Relaxed surfaces of Sc5CN4 (I4/m)

Miller indices refer to the conventional cell with roughly a = 7.2 Å, c = 4.5 Å. A slab's termination, or an adsorbate's site, needn't be the most stable one. Unless it was free, the lattice is the bulk crystal's, which may come from another functional.

A (310) slab with C added as an adsorbate (9 C, 32 N and 40 Sc atoms), relaxed in RPBE with the first 40 atoms held:
81
Lattice="9.1108 0 0 2.2777 11.4784 0 0 0 21.8627" pbc="T T F"
C 2.278 2.296 6.199
C 6.833 2.296 6.199
Sc 4.555 2.292 6.265
Sc 9.111 2.292 6.265
N 4.555 4.609 6.291
N 9.111 4.609 6.291
Sc 2.278 4.665 6.295
Sc 6.833 4.665 6.295
N 2.278 6.878 6.289
Sc 4.555 6.908 6.347
N 6.833 6.878 6.289
Sc 9.111 6.908 6.347
Sc 2.278 9.168 6.275
N 4.555 9.18 6.283
Sc 6.833 9.168 6.275
N 9.111 9.18 6.283
Sc 4.555 11.406 6.318
Sc 9.111 11.406 6.318
N 2.278 11.474 6.289
N 6.833 11.474 6.289
N 2.278 0.006 8.536
Sc 4.555 0.035 8.52
N 6.833 0.006 8.536
Sc 9.111 0.035 8.52
N 4.555 2.287 8.502
N 9.111 2.287 8.502
N 2.278 4.596 8.505
Sc 4.555 4.57 8.505
N 6.833 4.596 8.505
Sc 9.111 4.57 8.505
N 4.555 6.895 8.513
N 9.111 6.895 8.513
C 2.278 9.181 8.526
C 6.833 9.181 8.526
Sc 2.278 2.306 8.565
Sc 6.833 2.306 8.565
Sc 2.278 6.864 8.555
Sc 6.833 6.864 8.555
Sc 4.555 9.18 8.552
Sc 9.111 9.18 8.552
Sc 2.264 0.001 10.738
Sc 9.121 2.269 10.712
Sc 4.579 2.288 10.795
Sc 2.284 4.634 10.795
C 4.57 4.606 10.836
Sc 6.86 4.575 10.834
N 2.279 6.889 10.84
Sc 4.573 6.892 10.778
N 6.835 6.885 10.846
Sc 9.1 6.91 10.781
Sc 2.275 9.159 10.813
Sc 6.813 9.204 10.832
Sc 9.087 11.466 10.825
N 0.016 0.021 10.905
N 4.5 0.012 10.887
N 2.271 2.272 10.874
N 6.861 2.277 10.866
C 9.124 4.544 10.894
N 4.547 9.224 10.903
N 9.092 9.162 10.853
Sc 2.542 2.602 13.009
Sc 2.289 6.899 13.006
Sc 6.832 6.897 13.004
Sc 9.026 9.098 13.04
N 4.605 2.342 13.075
Sc 6.698 2.288 13.083
N 6.886 4.586 13.118
N 2.312 4.667 13.097
Sc 4.644 4.708 13.064
Sc 9.121 4.771 13.118
N 4.578 6.921 13.078
N 9.1 6.878 13.078
N 2.266 9.102 13.062
Sc 4.561 9.061 13.077
N 6.797 9.154 13.07
Sc 11.17 11.193 13.06
Sc 6.867 11.445 13.099
C 9.043 11.477 13.13
C 2.178 0.108 13.675
N 0.403 1.97 13.869
C 1.294 1.048 13.974

A (310) slab (8 C, 32 N and 40 Sc atoms), relaxed in RPBE with the first 40 atoms held:
80
Lattice="9.1108 0 0 2.2777 11.4784 0 0 0 21.8627" pbc="T T F"
C 2.278 2.296 6.199
C 6.833 2.296 6.199
Sc 4.555 2.292 6.265
Sc 9.111 2.292 6.265
N 4.555 4.609 6.291
N 9.111 4.609 6.291
Sc 2.278 4.665 6.295
Sc 6.833 4.665 6.295
N 2.278 6.878 6.289
Sc 4.555 6.908 6.347
N 6.833 6.878 6.289
Sc 9.111 6.908 6.347
Sc 2.278 9.168 6.275
N 4.555 9.18 6.283
Sc 6.833 9.168 6.275
N 9.111 9.18 6.283
Sc 4.555 11.406 6.318
Sc 9.111 11.406 6.318
N 2.278 11.474 6.289
N 6.833 11.474 6.289
N 2.278 0.006 8.536
Sc 4.555 0.035 8.52
N 6.833 0.006 8.536
Sc 9.111 0.035 8.52
N 4.555 2.287 8.502
N 9.111 2.287 8.502
N 2.278 4.596 8.505
Sc 4.555 4.57 8.505
N 6.833 4.596 8.505
Sc 9.111 4.57 8.505
N 4.555 6.895 8.513
N 9.111 6.895 8.513
C 2.278 9.181 8.526
C 6.833 9.181 8.526
Sc 2.278 2.306 8.565
Sc 6.833 2.306 8.565
Sc 2.278 6.864 8.555
Sc 6.833 6.864 8.555
Sc 4.555 9.18 8.552
Sc 9.111 9.18 8.552
N 2.278 2.288 10.827
Sc 4.556 2.263 10.84
N 6.833 2.288 10.826
Sc 9.111 2.263 10.841
Sc 2.278 4.595 10.81
C 4.556 4.595 10.834
Sc 6.833 4.595 10.81
C 9.111 4.595 10.834
N 2.278 6.881 10.848
Sc 4.555 6.91 10.806
N 6.833 6.881 10.848
Sc 9.111 6.91 10.806
Sc 4.556 11.468 10.798
Sc 9.111 11.468 10.797
N 4.555 0.009 10.857
N 9.111 0.009 10.857
Sc 2.278 9.203 10.857
N 4.555 9.179 10.861
Sc 6.833 9.203 10.857
N 9.111 9.179 10.861
Sc 2.278 2.37 13.041
Sc 6.833 2.37 13.041
Sc 2.278 6.867 13.016
Sc 6.833 6.866 13.016
Sc 4.555 0.005 13.092
Sc 9.11 0.006 13.093
N 4.555 2.305 13.07
N 9.111 2.305 13.069
N 2.278 4.595 13.081
Sc 4.555 4.606 13.084
N 6.833 4.596 13.082
Sc 9.111 4.606 13.084
N 4.555 6.897 13.072
N 9.111 6.897 13.072
Sc 4.556 9.11 13.066
Sc 9.111 9.11 13.066
N 2.276 9.164 13.072
N 6.832 9.164 13.071
C 2.277 0 13.163
C 6.833 0.001 13.163

A (310) slab with CN2Sc5 beyond the crystal's formula (5 C, 18 N and 25 Sc atoms), relaxed in r2SCAN:
48
Lattice="4.5058 0 0 2.2529 11.3658 0 0 0 24.074" pbc="T T F"
C 2.253 2.104 7.416
N 4.506 9.109 7.436
Sc 4.506 2.474 7.525
N 4.506 4.579 7.543
N 2.253 6.776 7.544
Sc 2.253 8.841 7.501
Sc 2.253 4.597 7.576
Sc 4.506 6.757 7.609
Sc 4.506 11.285 7.639
N 2.253 0.003 9.737
N 4.506 2.263 9.72
N 2.253 4.538 9.716
N 4.506 6.804 9.736
C 2.253 9.131 9.673
Sc 4.506 9.085 9.749
Sc 2.253 2.261 9.753
Sc 4.506 4.54 9.8
Sc 2.253 6.787 9.82
Sc 4.506 0.025 9.929
N 0 0 12.018
N 2.253 2.234 12.043
Sc 4.506 2.291 12.044
Sc 2.253 4.546 12.037
C 4.506 4.546 12.037
Sc 4.506 6.802 12.03
N 2.253 6.858 12.03
Sc 2.253 9.076 12.018
Sc 2.253 0.017 12.056
N 4.506 9.093 12.056
Sc 4.506 9.067 14.145
Sc 4.506 0.008 14.325
Sc 2.253 2.305 14.254
N 4.506 2.289 14.338
Sc 4.506 4.552 14.274
Sc 2.253 6.832 14.321
N 2.253 9.09 14.337
N 2.253 4.555 14.358
N 4.506 6.829 14.354
C 4.506 11.328 14.401
Sc 2.253 9.173 16.435
N 2.253 2.316 16.53
Sc 4.506 2.335 16.465
Sc 2.253 4.496 16.498
N 4.506 4.514 16.531
Sc 4.506 6.619 16.549
Sc 2.253 0.252 16.573
N 2.253 11.349 16.638
C 2.253 6.988 16.658

A (310) slab with N8Sc10 beyond the crystal's formula (3 C, 20 N and 25 Sc atoms), relaxed in r2SCAN:
48
Lattice="4.5058 0 0 2.2529 11.3658 0 0 0 24.074" pbc="T T F"
N 4.506 0.084 7.488
N 4.506 4.487 7.495
N 4.506 9.082 7.514
Sc 4.506 2.268 7.602
Sc 2.253 4.715 7.573
N 2.253 6.804 7.559
Sc 4.506 6.858 7.608
Sc 2.253 9.055 7.571
Sc 4.506 11.18 7.573
N 2.253 0.051 9.688
N 4.506 2.272 9.689
N 2.253 4.517 9.684
N 4.506 6.803 9.744
Sc 4.506 0.004 9.765
Sc 4.506 4.539 9.764
Sc 2.253 6.835 9.805
C 2.253 9.086 9.757
Sc 4.506 9.082 9.816
Sc 2.253 2.268 9.896
N 4.506 0.002 12.018
N 2.253 2.263 11.997
Sc 2.253 4.546 12.037
C 4.506 4.546 12.037
Sc 4.506 6.816 12.01
Sc 2.253 9.119 12.026
Sc 4.506 11.34 12.048
Sc 4.506 2.277 12.064
N 2.253 6.829 12.077
N 4.506 9.09 12.056
Sc 2.253 6.825 14.177
C 2.253 0.006 14.317
Sc 4.506 0.01 14.258
Sc 2.253 2.258 14.269
N 4.506 2.29 14.33
Sc 4.506 4.554 14.31
Sc 4.506 9.088 14.309
N 2.253 4.576 14.39
N 4.506 6.821 14.385
N 2.253 9.042 14.386
Sc 2.253 0.038 16.503
Sc 4.506 2.235 16.466
N 2.253 2.289 16.515
Sc 2.253 4.378 16.501
Sc 4.506 6.824 16.472
Sc 2.253 9.278 16.501
N 4.506 0.01 16.56
N 4.506 4.606 16.579
N 4.506 9.009 16.586

A (310) slab with N6Sc10 beyond the crystal's formula (3 C, 18 N and 25 Sc atoms), relaxed in r2SCAN:
46
Lattice="4.5058 0 0 2.2529 11.3658 0 0 0 24.074" pbc="T T F"
N 4.506 4.535 7.503
N 4.506 9.082 7.479
Sc 4.506 2.463 7.567
Sc 2.253 4.706 7.597
N 2.253 6.793 7.564
Sc 4.506 6.817 7.634
Sc 2.253 8.912 7.559
Sc 4.506 11.149 7.578
N 2.253 0.036 9.644
N 4.506 2.269 9.639
N 2.253 4.532 9.698
C 2.253 9.096 9.734
Sc 0 0.001 9.844
Sc 2.253 2.273 9.843
Sc 4.506 4.559 9.804
Sc 2.253 6.819 9.844
N 4.506 6.803 9.757
Sc 4.506 9.075 9.803
N 0 0 11.996
N 2.253 2.25 11.984
Sc 4.506 2.28 12.047
Sc 2.253 4.546 12.037
C 4.506 4.546 12.037
Sc 4.506 6.813 12.027
Sc 2.253 9.102 12.025
Sc 4.506 11.356 12.049
N 2.253 6.843 12.09
N 4.506 9.092 12.078
Sc 2.253 2.274 14.23
Sc 2.253 6.82 14.231
Sc 4.506 9.092 14.23
Sc 4.506 0.018 14.271
N 4.506 2.289 14.317
Sc 4.506 4.534 14.27
C 4.506 11.362 14.34
N 2.253 4.56 14.376
N 4.506 6.823 14.435
N 2.253 9.056 14.43
Sc 4.506 2.275 16.44
Sc 2.253 0.181 16.515
N 2.253 2.299 16.51
Sc 2.253 4.386 16.477
Sc 4.506 6.629 16.507
Sc 2.253 9.31 16.496
N 4.506 0.011 16.595
N 4.506 4.558 16.571
